Relaxed structures from a DFT study of these cases:
- tetrakis(dimethylamido)hafnium adsorbed on a full inhibitor layer of tris(dimethylamino)(methyl)silane (bound by SiMe(NMe2)3 + H* → SiC5H15N2* + C2H7N; 1.4 per nm²) on amorphous SiO2 with 4.1 OH per nm²
- the reaction O-H* + Hf(NMe2)4 → O-Hf(NMe2)3* + HNMe2 (Hf(NMe2)4 = tetrakis(dimethylamido)hafnium) at a full inhibitor layer of tris(dimethylamino)(methyl)silane (bound by SiMe(NMe2)3 + H* → SiC5H15N2* + C2H7N; 1.4 per nm²) on amorphous SiO2 with 4.1 OH per nm²
- the reaction O-[C5H15N2Si]* + Hf(NMe2)4 → O-Hf(NMe2)3* + [C5H15N2Si]NMe2 (Hf(NMe2)4 = tetrakis(dimethylamido)hafnium) at a full inhibitor layer of tris(dimethylamino)(methyl)silane (bound by SiMe(NMe2)3 + H* → SiC5H15N2* + C2H7N; 1.4 per nm²) on amorphous SiO2 with 4.1 OH per nm²
- tetrakis(dimethylamido)hafnium adsorbed on a full inhibitor layer of tris(dimethylamino)(methyl)silane (bound by SiMe(NMe2)3 + H* → SiC5H15N2* + C2H7N; 1.4 per nm²), less one molecule per cell, on amorphous SiO2 with 4.1 OH per nm²
- the reaction O-[C5H15N2Si]* + Hf(NMe2)4 → O-Hf(NMe2)3* + [C5H15N2Si]NMe2 (Hf(NMe2)4 = tetrakis(dimethylamido)hafnium) at a full inhibitor layer of tris(dimethylamino)(methyl)silane (bound by SiMe(NMe2)3 + H* → SiC5H15N2* + C2H7N; 1.4 per nm²), less one molecule per cell, on amorphous SiO2 with 4.1 OH per nm²
- the reaction O-H* + Hf(NMe2)4 → O-Hf(NMe2)3* + HNMe2 (Hf(NMe2)4 = tetrakis(dimethylamido)hafnium) at a full inhibitor layer of tris(dimethylamino)(methyl)silane (bound by SiMe(NMe2)3 + H* → SiC5H15N2* + C2H7N; 1.4 per nm²), less one molecule per cell, on amorphous SiO2 with 4.1 OH per nm²

They can include metastable forms and reference structures, such as a clean host or a free molecule. Learned potentials proposed many of the starting structures, and made any amorphous part.

A slab (C13H50HfN6O60Si30), relaxed in r2SCAN+rVV10 with the first 34 atoms held:
160
Lattice="12.0481 0 0 -0.1842 12.0409 0 0 0 30" pbc="T T F"
H 6.495 8.504 6
H 1.397 2.37 6.221
H 5.891 4.253 6.189
H 11.44 11.547 6.235
O 0.269 11.591 6.618
O 0.771 2.226 6.933
O 8.161 3.645 7.092
H 10.633 4.226 7.212
Si 6.606 3.958 7.436
Si 6.571 8.685 7.449
Si 0.771 0.764 7.654
O 7.192 10.182 7.744
H 2.94 4.14 7.884
Si 9.444 3.98 8.027
O 5.941 2.668 8.148
O 7.549 7.546 8.092
O 5.076 8.57 8.086
O 2.237 0.405 8.21
O 6.488 5.182 8.481
O 9.145 0.083 8.704
O 11.695 0.874 8.784
O 9.067 5.368 8.81
O 3.884 10.753 8.875
O 9.703 2.679 8.951
Si 7.654 6.183 8.968
Si 7.948 10.878 9.001
Si 3.326 0.06 9.346
Si 10.2 1.178 9.301
Si 4.285 9.267 9.312
O 8.806 9.659 9.647
O 2.968 8.441 9.835
O 6.863 11.426 10.101
O 5.329 9.28 10.562
O 2.308 11.819 10.685
Si 3.022 4.289 9.323
O 3.043 5.887 9.441
O 4.472 1.161 9.66
Si 5.364 2.512 9.662
O 4.385 3.741 9.994
O 1.809 3.571 10.125
O 7.352 6.415 10.545
Si 2.863 7.011 10.553
O 6.544 2.625 10.774
O 10.362 1.112 10.903
O 1.412 6.757 11.23
Si 9.176 9.495 11.224
O 10.641 10.071 11.507
O 11.76 3.278 11.567
O 4.138 7.024 11.573
O 9.051 3.201 11.744
Si 1.331 3.299 11.652
O 9.033 7.976 11.708
Si 7.088 11.509 11.71
Si 10.46 2.387 11.908
Si 4.984 8.384 11.909
O 7.972 0.876 12.023
Si 7.621 2.451 11.971
Si 7.717 7.067 11.979
Si 1.991 0.271 12.135
O 8.122 10.348 12.11
O 1.974 1.904 12.21
O 0.306 11.814 12.383
O 6.426 7.946 12.493
O 1.794 4.557 12.596
Si 1.2 6.08 12.693
O 5.831 11.398 12.731
Si 11.376 10.622 12.833
O 4.014 9.237 12.883
O 8.078 6.037 13.163
O 11.745 6.013 13.285
O 2.725 11.575 13.251
O 10.679 1.876 13.417
O 0.144 9.346 13.391
O 7.099 2.81 13.459
O 1.921 7.187 13.661
O 10.325 11.286 13.896
Si 3.325 10.239 13.955
Si 1.067 8.416 14.346
Si 5.867 11.385 14.384
Si 10.231 0.752 14.484
H 4.749 4.979 14.477
H 5.333 7.385 14.549
Si 8.405 6.383 14.742
H 7.956 10.619 14.683
O 8.658 0.978 14.782
Si 7.329 1.938 14.831
O 6.125 0.853 14.942
Si 11.499 6.156 14.916
H 7.534 8.527 14.872
O 2.22 9.449 14.859
O 7.047 10.408 14.927
O 4.498 10.738 14.941
O 8.323 7.982 14.983
H 2.961 1.508 15.094
H 1.478 2.475 15.055
O 9.924 5.992 15.144
O 0.048 7.644 15.351
H 3.795 7.612 15.39
C 4.401 5.033 15.519
H 3.31 5.152 15.499
C 4.856 7.404 15.537
C 2.231 2.037 15.715
O 0.313 5.07 15.721
O 7.462 5.489 15.691
O 11.053 0.944 15.831
H 7.42 3.884 15.945
H 6.465 5.8 15.926
H 4.648 4.085 16
O 7.336 2.906 16.1
H 5.294 8.231 16.105
H 2.754 2.864 16.214
H 0.003 4.232 16.159
N 5.057 6.131 16.226
N 1.619 1.129 16.671
H 3.11 11.912 16.82
H 9.643 2.9 16.929
Si -0.018 1.309 17.081
H 2.294 6.628 17.196
N 11.7 3.002 17.413
C 2.59 0.402 17.468
H 10.173 4.451 17.58
H 8.646 7.975 17.638
C 10.301 3.366 17.661
H 1.998 8.225 17.906
H 6.985 9.743 17.912
H 3.176 1.069 18.117
C 2.258 7.181 18.138
H 1.911 11.705 18.1
H 4.915 2.682 18.205
H 8.28 6.341 18.178
H 1.556 3.276 18.268
Hf 5.315 6.35 18.282
H 11.552 11.197 18.258
C 0.523 3.581 18.44
H 0.479 4.673 18.393
C 8.161 7.399 18.437
C 11.566 0.208 18.498
H 3.723 3.96 18.497
N 6.755 7.746 18.557
H 10.5 0.324 18.709
H 9.97 3.063 18.664
H 1.427 6.766 18.728
C 6.562 9.169 18.749
H 7.284 3.095 18.79
N 3.513 7.085 18.848
H 5.497 9.408 18.813
C 4.641 3.502 18.885
N 5.706 4.483 18.971
H 0.068 0.441 19.411
H 8.708 7.581 19.373
H 0.232 3.272 19.454
C 6.934 3.892 19.46
H 7.724 4.643 19.533
H 7.044 9.525 19.672
H 4.399 3.062 19.865
H 3.195 8.756 20.116
C 3.459 7.688 20.164
H 6.798 3.458 20.462
H 4.433 7.622 20.667
H 2.722 7.193 20.814

A slab (C13H50HfN6O60Si30), relaxed in r2SCAN+rVV10 with the first 34 atoms held:
160
Lattice="12.0481 0 0 -0.1842 12.0409 0 0 0 30" pbc="T T F"
H 6.495 8.504 6
H 1.397 2.37 6.221
H 5.891 4.253 6.189
H 11.44 11.547 6.235
O 0.269 11.591 6.618
O 0.771 2.226 6.933
O 8.161 3.645 7.092
H 10.633 4.226 7.212
Si 6.606 3.958 7.436
Si 6.571 8.685 7.449
Si 0.771 0.764 7.654
O 7.192 10.182 7.744
H 2.94 4.14 7.884
Si 9.444 3.98 8.027
O 5.941 2.668 8.148
O 7.549 7.546 8.092
O 5.076 8.57 8.086
O 2.237 0.405 8.21
O 6.488 5.182 8.481
O 9.145 0.083 8.704
O 11.695 0.874 8.784
O 9.067 5.368 8.81
O 3.884 10.753 8.875
O 9.703 2.679 8.951
Si 7.654 6.183 8.968
Si 7.948 10.878 9.001
Si 3.326 0.06 9.346
Si 10.2 1.178 9.301
Si 4.285 9.267 9.312
O 8.806 9.659 9.647
O 2.968 8.441 9.835
O 6.863 11.426 10.101
O 5.329 9.28 10.562
O 2.308 11.819 10.685
Si 3.028 4.296 9.322
O 3.058 5.893 9.44
O 4.472 1.16 9.661
Si 5.364 2.509 9.658
O 4.382 3.735 9.998
O 1.802 3.604 10.128
O 7.347 6.413 10.547
Si 2.867 7.014 10.553
O 6.557 2.625 10.756
O 10.362 1.106 10.905
O 1.414 6.757 11.229
Si 9.188 9.479 11.219
O 10.663 10.042 11.497
Si 1.319 3.308 11.645
O 11.75 3.283 11.56
O 4.126 7.03 11.586
O 9.03 7.959 11.7
Si 7.099 11.484 11.72
O 9.055 3.183 11.779
Si 10.468 2.371 11.919
Si 4.974 8.396 11.913
O 7.964 0.866 12.03
Si 7.617 2.437 11.961
Si 7.693 7.078 11.986
Si 1.999 0.278 12.13
O 8.153 10.343 12.098
O 1.971 1.914 12.19
O 0.319 11.806 12.374
O 6.406 7.957 12.489
O 1.757 4.557 12.622
Si 1.191 6.094 12.691
Si 11.389 10.612 12.818
O 5.869 11.342 12.767
O 3.997 9.245 12.881
O 8.019 6.063 13.197
O 2.745 11.608 13.249
O 11.72 6.063 13.263
O 10.744 1.855 13.42
O 7.052 2.805 13.434
O 0.165 9.339 13.383
O 1.929 7.174 13.676
O 10.354 11.278 13.889
Si 3.35 10.275 13.954
Si 1.101 8.433 14.341
Si 5.958 11.318 14.43
Si 10.245 0.732 14.48
H 5.268 4.899 14.603
H 1.061 1.878 14.696
Si 8.322 6.597 14.732
O 8.712 1.096 14.786
Si 7.328 1.933 14.796
H 2.802 1.72 14.931
Si 11.43 6.255 14.874
O 2.244 9.466 14.852
H 7.492 9.554 14.858
O 4.521 10.749 14.944
O 6.174 0.817 14.965
H 3.837 3.91 14.974
O 8.086 8.131 14.965
O 7.181 10.505 15.023
O 9.863 6.149 15.113
H 3.791 5.656 15.248
C 4.429 4.774 15.287
O 0.074 7.673 15.363
C 1.842 1.803 15.452
H 11.98 4.198 15.548
O 0.172 5.111 15.731
H 4.433 7.813 15.716
O 11.071 0.932 15.843
H 7.458 3.924 15.792
O 7.422 5.692 15.78
H 1.852 2.75 16.017
O 7.27 2.986 16.026
N 1.632 0.636 16.289
H 11.24 10.105 16.318
H 3.687 0.339 16.623
H 5.52 3.748 16.649
H 8.105 8.157 16.634
N 4.943 4.593 16.665
C 4.058 8.039 16.718
H 3.02 7.675 16.779
H 4.031 9.13 16.811
Si 0.063 0.321 16.942
C 2.752 0.402 17.188
C 11.695 10.542 17.211
H 3.248 3.511 17.358
Hf 6.458 6.204 17.445
H 0.581 10.006 17.391
H 11.052 2.885 17.475
C 3.844 4.387 17.622
H 3.197 5.264 17.62
H 9.619 6.599 17.652
N 4.894 7.442 17.736
N 7.982 7.931 17.662
H 2.44 11.496 17.72
H 6.654 9.549 17.825
H 2.864 1.197 17.946
H 8.657 4.389 17.92
H 10.047 8.27 18.03
H 11.019 10.35 18.047
C 9.291 7.495 18.179
C 7.548 9.174 18.319
H 8.33 9.937 18.251
N 11.753 1.148 18.412
C 11.508 2.576 18.416
H 0.376 3.17 18.568
H 4.252 4.246 18.624
C 8.203 4.276 18.907
H 7.962 3.212 19.027
N 7.014 5.109 19.044
C 4.494 7.86 19.062
H 4.481 8.957 19.145
H 10.812 2.839 19.222
H 9.208 7.271 19.244
H 3.487 7.499 19.322
H 7.33 8.989 19.374
H 0.181 11.63 19.65
C 0.169 0.661 19.692
H 8.959 4.543 19.658
H 5.189 7.492 19.823
H 1.096 1.157 20.022
C 6.408 4.936 20.346
H 5.486 5.512 20.437
H 11.462 0.834 20.471
H 6.158 3.881 20.528
H 7.086 5.251 21.153

A slab (C13H50HfN6O60Si30), relaxed in r2SCAN+rVV10 with the first 34 atoms held:
160
Lattice="12.0481 0 0 -0.1842 12.0409 0 0 0 30" pbc="T T F"
H 6.495 8.504 6
H 1.397 2.37 6.221
H 5.891 4.253 6.189
H 11.44 11.547 6.235
O 0.269 11.591 6.618
O 0.771 2.226 6.933
O 8.161 3.645 7.092
H 10.633 4.226 7.212
Si 6.606 3.958 7.436
Si 6.571 8.685 7.449
Si 0.771 0.764 7.654
O 7.192 10.182 7.744
H 2.94 4.14 7.884
Si 9.444 3.98 8.027
O 5.941 2.668 8.148
O 7.549 7.546 8.092
O 5.076 8.57 8.086
O 2.237 0.405 8.21
O 6.488 5.182 8.481
O 9.145 0.083 8.704
O 11.695 0.874 8.784
O 9.067 5.368 8.81
O 3.884 10.753 8.875
O 9.703 2.679 8.951
Si 7.654 6.183 8.968
Si 7.948 10.878 9.001
Si 3.326 0.06 9.346
Si 10.2 1.178 9.301
Si 4.285 9.267 9.312
O 8.806 9.659 9.647
O 2.968 8.441 9.835
O 6.863 11.426 10.101
O 5.329 9.28 10.562
O 2.308 11.819 10.685
Si 3.029 4.293 9.321
O 3.07 5.89 9.436
O 4.474 1.157 9.66
Si 5.367 2.507 9.662
O 4.383 3.732 9.999
O 1.802 3.595 10.121
O 7.352 6.423 10.543
Si 2.869 7.01 10.549
O 6.551 2.616 10.768
O 10.364 1.113 10.905
O 1.411 6.747 11.209
Si 9.163 9.493 11.227
O 10.622 10.088 11.51
Si 1.329 3.306 11.644
O 11.76 3.273 11.571
O 4.135 7.03 11.58
O 9.03 7.975 11.718
Si 7.082 11.514 11.709
O 9.052 3.197 11.755
Si 10.46 2.383 11.917
Si 4.993 8.386 11.911
O 7.982 0.871 12.023
Si 7.621 2.446 11.974
Si 7.72 7.051 11.99
Si 1.986 0.278 12.127
O 8.102 10.34 12.114
O 1.988 1.912 12.186
O 0.293 11.844 12.376
O 6.426 7.938 12.504
O 1.782 4.562 12.6
Si 1.182 6.085 12.674
O 5.815 11.424 12.722
Si 11.366 10.649 12.825
O 4.029 9.236 12.897
O 8.072 6.008 13.154
O 2.708 11.569 13.246
O 11.722 6.032 13.254
O 10.689 1.878 13.431
O 7.077 2.802 13.45
O 0.159 9.382 13.369
O 1.903 7.196 13.638
O 10.319 11.299 13.901
Si 3.325 10.243 13.954
H 4.773 6.817 14.236
Si 1.057 8.431 14.319
Si 5.861 11.406 14.376
Si 10.221 0.762 14.5
H 7.939 10.572 14.601
H 1.149 2.165 14.684
O 8.655 1.006 14.797
Si 7.318 1.967 14.846
H 4.241 4.575 14.817
Si 8.342 6.293 14.771
H 7.492 8.436 14.755
H 2.819 1.6 14.85
Si 11.464 6.18 14.884
O 2.224 9.439 14.858
O 7.035 10.411 14.895
O 4.49 10.757 14.945
O 6.123 0.863 14.954
O 8.258 7.911 15.009
O 9.907 5.99 15.138
C 4.694 7.157 15.272
O 0.024 7.67 15.317
C 1.991 2.086 15.374
H 3.695 7.558 15.43
H 5.429 7.946 15.445
H 2.298 3.106 15.629
O 0.309 5.113 15.695
O 7.406 5.405 15.679
O 11.047 0.926 15.858
H 7.397 3.981 15.892
C 4.071 4.891 15.852
H 3.019 5.171 15.955
H 5.966 5.732 15.983
O 7.317 2.958 16.083
H -0.041 4.28 16.109
N 4.945 6.03 16.184
N 1.612 1.311 16.545
H 4.296 4.053 16.511
H 3.465 0.36 16.812
H 9.561 2.864 16.936
Si -0.008 1.399 17.057
H 7.453 9.096 17.097
C 2.738 0.952 17.381
N 11.62 3.074 17.377
H 1.575 7.349 17.44
H 10.03 4.455 17.521
H 5.741 9.236 17.484
C 10.21 3.382 17.64
H 2.544 9.644 17.661
H 3.272 1.837 17.766
C 6.726 8.99 17.907
H 8.76 7.254 18
H 1.487 3.531 18.124
H 2.411 0.359 18.236
H 6.706 4.634 18.243
H 2.431 5.997 18.179
Hf 4.982 6.71 18.276
C 2.165 7.056 18.317
C 0.437 3.713 18.369
H 0.27 4.794 18.359
N 6.742 7.636 18.45
H -0.147 11.35 18.381
C 11.758 0.336 18.548
H 5.745 3.195 18.511
N 3.359 7.877 18.478
C 3.042 9.285 18.573
H 9.911 3.096 18.659
H 6.943 9.74 18.679
H 3.947 9.876 18.72
H 10.691 0.311 18.781
C 8.072 7.235 18.855
C 6.044 4.145 18.972
H 1.512 7.105 19.2
N 4.889 4.979 19.281
H 8.062 6.224 19.265
H 0.231 0.718 19.429
H 0.248 3.35 19.391
H 2.369 9.483 19.419
H 8.472 7.909 19.626
H 3.581 3.38 19.714
H 6.642 3.923 19.865
C 3.941 4.323 20.15
H 3.078 4.966 20.334
H 4.392 4.08 21.122

A slab (C5H26N2O60Si30), relaxed in r2SCAN+rVV10 with the first 34 atoms held:
123
Lattice="12.0481 0 0 -0.1842 12.0409 0 0 0 27.5" pbc="T T F"
H 6.495 8.504 6
H 1.397 2.37 6.221
H 5.891 4.253 6.189
H 11.44 11.547 6.235
O 0.269 11.591 6.618
O 0.771 2.226 6.933
O 8.161 3.645 7.092
H 10.633 4.226 7.212
Si 6.606 3.958 7.436
Si 6.571 8.685 7.449
Si 0.771 0.764 7.654
O 7.192 10.182 7.743
H 2.94 4.14 7.884
Si 9.444 3.98 8.027
O 5.941 2.668 8.148
O 7.549 7.546 8.092
O 5.076 8.57 8.086
O 2.237 0.405 8.21
O 6.488 5.182 8.481
O 9.145 0.083 8.704
O 11.695 0.874 8.784
O 9.067 5.368 8.81
O 3.884 10.753 8.875
O 9.703 2.679 8.951
Si 7.654 6.183 8.968
Si 7.948 10.878 9
Si 3.326 0.06 9.347
Si 10.2 1.178 9.301
Si 4.285 9.267 9.312
O 8.806 9.659 9.647
O 2.968 8.441 9.835
O 6.863 11.426 10.101
O 5.329 9.28 10.562
O 2.308 11.819 10.685
Si 3.024 4.294 9.321
O 3.04 5.89 9.443
O 4.472 1.161 9.66
Si 5.362 2.512 9.661
O 4.387 3.744 9.992
O 1.809 3.576 10.119
O 7.343 6.415 10.545
Si 2.856 7.013 10.557
O 6.54 2.62 10.779
O 10.355 1.107 10.903
O 1.403 6.763 11.232
Si 9.173 9.5 11.226
O 11.755 3.278 11.541
O 10.637 10.067 11.523
Si 1.325 3.303 11.642
O 4.13 7.028 11.575
O 9.051 3.205 11.722
O 9.018 7.979 11.709
Si 7.085 11.512 11.709
Si 10.459 2.391 11.895
Si 4.973 8.388 11.913
O 7.969 0.877 12.038
Si 7.626 2.454 11.966
Si 7.696 7.079 11.972
Si 1.989 0.275 12.132
O 8.118 10.351 12.11
O 1.972 1.909 12.195
O 0.297 11.83 12.369
O 6.411 7.947 12.508
O 1.765 4.561 12.595
Si 1.179 6.087 12.695
O 5.82 11.405 12.72
Si 11.383 10.633 12.837
O 4.01 9.242 12.888
O 8.067 6.06 13.17
O 11.715 6.032 13.279
O 2.709 11.575 13.259
O 10.678 1.899 13.409
O 0.17 9.371 13.394
O 7.137 2.828 13.464
O 1.907 7.183 13.666
O 10.34 11.306 13.907
Si 3.323 10.242 13.963
Si 1.073 8.421 14.353
Si 5.869 11.401 14.372
Si 10.273 0.778 14.494
Si 8.391 6.479 14.714
O 8.703 1.003 14.832
H 2.928 1.886 14.804
Si 7.362 1.95 14.83
H 1.35 2.687 14.847
H 7.584 8.665 14.819
H 7.971 10.752 14.77
O 6.157 0.867 14.927
Si 11.467 6.183 14.911
O 2.237 9.437 14.874
O 7.068 10.44 14.905
O 4.506 10.754 14.934
O 8.319 8.058 14.996
O 9.88 6.036 15.147
O 0.02 7.668 15.339
C 2.19 2.357 15.46
O 7.329 5.629 15.639
O 0.254 5.089 15.714
O 11.146 0.978 15.81
H 2.651 3.255 15.896
H 7.318 3.897 15.917
O 7.359 2.936 16.09
H -0.046 4.256 16.181
H 6.969 6.099 16.394
N 1.749 1.417 16.478
H 3.562 0.361 16.551
H 9.662 2.821 16.948
Si 0.131 1.417 16.996
C 2.852 0.846 17.228
N 11.712 3.063 17.393
H 10.092 4.389 17.631
C 10.297 3.314 17.68
H 3.407 1.614 17.789
H 2.497 0.097 17.934
H -0.033 11.272 18.145
H 1.568 3.492 18.186
C 11.927 0.253 18.415
C 0.519 3.683 18.412
H 0.366 4.766 18.414
H 10.87 0.247 18.691
H 10.011 2.962 18.68
H 0.455 0.535 19.298
H 0.299 3.305 19.42

A slab (C13H50HfN6O60Si30), relaxed in r2SCAN+rVV10 with the first 34 atoms held:
160
Lattice="12.0481 0 0 -0.1842 12.0409 0 0 0 30" pbc="T T F"
H 6.495 8.504 6
H 1.397 2.37 6.221
H 5.891 4.253 6.189
H 11.44 11.547 6.235
O 0.269 11.591 6.618
O 0.771 2.226 6.933
O 8.161 3.645 7.092
H 10.633 4.226 7.212
Si 6.606 3.958 7.436
Si 6.571 8.685 7.449
Si 0.771 0.764 7.654
O 7.192 10.182 7.744
H 2.94 4.14 7.884
Si 9.444 3.98 8.027
O 5.941 2.668 8.148
O 7.549 7.546 8.092
O 5.076 8.57 8.086
O 2.237 0.405 8.21
O 6.488 5.182 8.481
O 9.145 0.083 8.704
O 11.695 0.874 8.784
O 9.067 5.368 8.81
O 3.884 10.753 8.875
O 9.703 2.679 8.951
Si 7.654 6.183 8.968
Si 7.948 10.878 9.001
Si 3.326 0.06 9.346
Si 10.2 1.178 9.301
Si 4.285 9.267 9.312
O 8.806 9.659 9.647
O 2.968 8.441 9.835
O 6.863 11.426 10.101
O 5.329 9.28 10.562
O 2.308 11.819 10.685
Si 3.044 4.304 9.317
O 3.114 5.898 9.457
O 4.478 1.151 9.657
Si 5.373 2.498 9.67
O 4.384 3.72 10.002
O 1.788 3.631 10.086
O 7.323 6.418 10.541
Si 2.875 7.019 10.56
O 6.53 2.587 10.814
O 10.344 1.121 10.902
O 1.406 6.765 11.194
Si 9.162 9.466 11.218
O 11.71 3.332 11.482
O 10.622 10.043 11.495
Si 1.28 3.342 11.594
O 4.115 7.066 11.619
O 9.009 7.949 11.725
Si 7.084 11.469 11.732
O 9.017 3.183 11.787
Si 10.45 2.408 11.887
Si 4.96 8.432 11.933
O 7.983 0.828 12.045
Si 7.603 2.396 12.02
Si 7.671 7.061 11.977
Si 1.925 0.313 12.084
O 1.916 1.941 12.13
O 8.119 10.305 12.114
O 0.23 11.867 12.248
O 6.405 7.971 12.508
O 1.732 4.576 12.574
Si 1.161 6.105 12.656
Si 11.383 10.649 12.775
O 5.871 11.319 12.799
O 3.994 9.306 12.899
O 7.994 6.041 13.175
O 11.687 6.08 13.205
O 2.581 11.61 13.242
O 0.21 9.4 13.301
O 10.777 1.916 13.385
O 7.105 2.702 13.526
O 1.889 7.191 13.643
Si 3.252 10.315 13.943
O 10.405 11.314 13.905
Si 1.056 8.446 14.296
Si 10.393 0.799 14.48
H 2.939 2.222 14.537
H 5.232 7.379 14.535
H 7.673 8.465 14.485
Si 5.868 11.229 14.466
H 1.273 2.817 14.606
Si 8.263 6.201 14.787
Si 11.428 6.232 14.831
O 8.86 1.057 14.894
Si 7.421 1.87 14.915
O 2.199 9.456 14.86
O 4.341 10.928 14.934
O 6.361 0.656 15.058
O 9.86 6.104 15.069
O 6.752 10.046 15.061
C 2.18 2.664 15.19
H 4.317 6.039 15.24
O 7.927 7.823 15.174
O -0.03 7.726 15.269
C 4.675 7.058 15.412
H 2.535 3.654 15.508
H 3.814 7.71 15.547
O 0.245 5.169 15.646
O 7.406 5.312 15.735
O 11.368 0.968 15.751
H 8.608 10.809 15.85
H 7.359 3.86 15.995
H -0.054 4.328 16.103
O 7.333 2.844 16.164
H 10.229 9.109 16.212
N 1.918 1.792 16.322
H 3.865 1.009 16.442
H 6.297 6.395 16.385
N 5.557 7.111 16.593
H 9.703 2.727 16.736
H 10.855 10.7 16.67
N 8.748 10.483 16.805
Si 0.332 1.58 16.886
Hf 6.931 8.967 16.898
H 3.866 9.32 16.889
C 10.111 9.937 16.907
C 3.125 1.51 17.076
H 9.562 7.212 17.207
N 11.7 3.146 17.292
H 9.958 4.327 17.407
H 9.477 0.389 17.459
H 3.59 2.434 17.451
C 10.256 3.277 17.492
H 7.752 0.017 17.569
H 4.442 5.6 17.565
H 3.746 10.926 17.576
C 8.57 11.647 17.69
C 4.845 6.597 17.775
C 4.109 9.911 17.769
H 2.912 0.867 17.929
H 10.274 9.576 17.921
H 4.02 7.257 18.04
N 5.535 9.899 18.043
H 0.628 11.527 18.133
H 1.467 3.765 18.164
C 9.154 7.144 18.212
C 0.393 3.852 18.341
H 0.135 4.914 18.326
C 0.361 0.454 18.366
H 8.939 6.084 18.409
N 7.95 7.939 18.365
H 9.94 2.917 18.482
H 5.534 6.529 18.613
H 3.547 9.507 18.624
H 11.4 0.269 18.737
H 8.711 11.328 18.724
H 9.941 7.454 18.919
H 5.563 11.722 19.116
H 0.933 0.899 19.183
C 5.805 10.657 19.249
H 0.164 3.458 19.341
H 6.852 10.585 19.544
C 7.5 7.824 19.743
H 6.532 8.3 19.891
H 7.404 6.767 20.034
H 5.2 10.286 20.089
H 8.22 8.277 20.442

A slab (C11H43HfN5O60Si30), relaxed in r2SCAN+rVV10 with the first 34 atoms held:
150
Lattice="12.0481 0 0 -0.1842 12.0409 0 0 0 30" pbc="T T F"
H 6.495 8.504 6
H 1.397 2.37 6.221
H 5.891 4.253 6.189
H 11.44 11.547 6.235
O 0.269 11.591 6.618
O 0.771 2.226 6.933
O 8.161 3.645 7.092
H 10.633 4.226 7.212
Si 6.606 3.958 7.436
Si 6.571 8.685 7.449
Si 0.771 0.764 7.654
O 7.192 10.182 7.744
H 2.94 4.14 7.884
Si 9.444 3.98 8.027
O 5.941 2.668 8.148
O 7.549 7.546 8.092
O 5.076 8.57 8.086
O 2.237 0.405 8.21
O 6.488 5.182 8.481
O 9.145 0.083 8.704
O 11.695 0.874 8.784
O 9.067 5.368 8.81
O 3.884 10.753 8.875
O 9.703 2.679 8.951
Si 7.654 6.183 8.968
Si 7.948 10.878 9.001
Si 3.326 0.06 9.346
Si 10.2 1.178 9.301
Si 4.285 9.267 9.312
O 8.806 9.659 9.647
O 2.968 8.441 9.835
O 6.863 11.426 10.101
O 5.329 9.28 10.562
O 2.308 11.819 10.685
Si 3.023 4.3 9.322
O 3.064 5.896 9.453
O 4.475 1.156 9.659
Si 5.364 2.509 9.664
O 4.376 3.732 9.995
O 1.788 3.618 10.118
O 7.328 6.418 10.536
Si 2.86 7.018 10.564
O 6.539 2.62 10.781
O 10.35 1.105 10.903
O 1.405 6.772 11.234
Si 9.178 9.488 11.221
O 11.736 3.285 11.548
O 10.644 10.049 11.515
Si 1.304 3.325 11.637
O 4.125 7.047 11.596
O 9.043 3.195 11.742
O 9.008 7.971 11.732
Si 7.094 11.499 11.722
Si 10.45 2.38 11.909
Si 4.969 8.41 11.919
O 7.959 0.872 12.042
Si 7.613 2.449 11.985
Si 7.682 7.061 11.964
Si 1.972 0.298 12.114
O 8.131 10.337 12.109
O 1.965 1.93 12.166
O 0.279 11.854 12.334
O 6.414 7.964 12.5
O 1.736 4.576 12.608
Si 1.173 6.11 12.702
Si 11.383 10.651 12.82
O 5.866 11.345 12.771
O 4.017 9.268 12.903
O 8.012 6.034 13.154
O 2.683 11.606 13.248
O 11.709 6.094 13.283
O 10.69 1.878 13.416
O 0.205 9.399 13.362
O 7.112 2.832 13.469
O 1.923 7.199 13.669
O 10.351 11.302 13.903
Si 3.319 10.292 13.956
Si 1.098 8.458 14.333
H 7.698 8.526 14.258
Si 5.895 11.389 14.429
Si 10.246 0.763 14.503
H 2.76 2.176 14.651
H 1.095 2.781 14.699
Si 8.233 6.301 14.758
O 6.15 0.873 14.929
O 8.702 1.064 14.851
Si 7.336 1.981 14.861
Si 11.402 6.303 14.898
O 2.251 9.468 14.876
O 4.46 10.821 14.949
H 4.915 7.31 15.042
O 7.701 7.907 15.005
O 9.818 6.384 15.07
O 7.016 10.44 15.071
C 1.99 2.605 15.299
O 0.055 7.739 15.344
H 2.347 3.583 15.65
O 11.141 0.941 15.822
O 0.072 5.177 15.763
O 7.422 5.429 15.759
H 7.331 3.949 15.98
O 7.271 2.941 16.123
H 4.221 6.09 16.111
C 4.631 7.103 16.076
H 9.809 9.033 16.068
H 11.792 4.332 16.187
N 1.696 1.703 16.4
H 3.86 7.812 16.376
H 3.597 0.815 16.477
H 6.492 6.487 16.543
Hf 6.905 9.194 16.646
H 9.505 2.688 16.931
N 5.828 7.211 16.94
Si 0.103 1.526 16.962
C 2.889 1.333 17.133
C 9.883 9.191 17.145
H 10.403 10.144 17.307
N 11.527 3.115 17.375
H 3.409 2.216 17.537
H 10.513 8.388 17.548
H 5.676 0.15 17.564
C 10.094 3.252 17.649
H 9.791 4.301 17.568
H 3.528 10.7 17.624
H 7.106 11.498 17.694
N 8.568 9.194 17.77
N 5.526 10.075 17.824
H 2.646 0.673 17.966
H 3.735 9.009 18.066
C 6.073 11.409 18.068
H 1.336 3.703 18.177
C 4.141 10.009 18.215
H 0.288 11.44 18.18
H 5.164 5.758 18.327
C 5.563 6.777 18.322
C 0.054 0.379 18.421
C 0.272 3.797 18.403
H 0.025 4.862 18.416
H 11.064 0.23 18.726
H 9.835 2.903 18.659
H 4.856 7.442 18.813
H 6.499 6.788 18.881
H 6.113 11.635 19.143
C 8.655 9.427 19.198
H 0.599 0.777 19.28
H 4.01 10.268 19.276
H 0.084 3.389 19.406
H 9.154 10.381 19.421
H 7.66 9.448 19.646
H 9.236 8.635 19.688
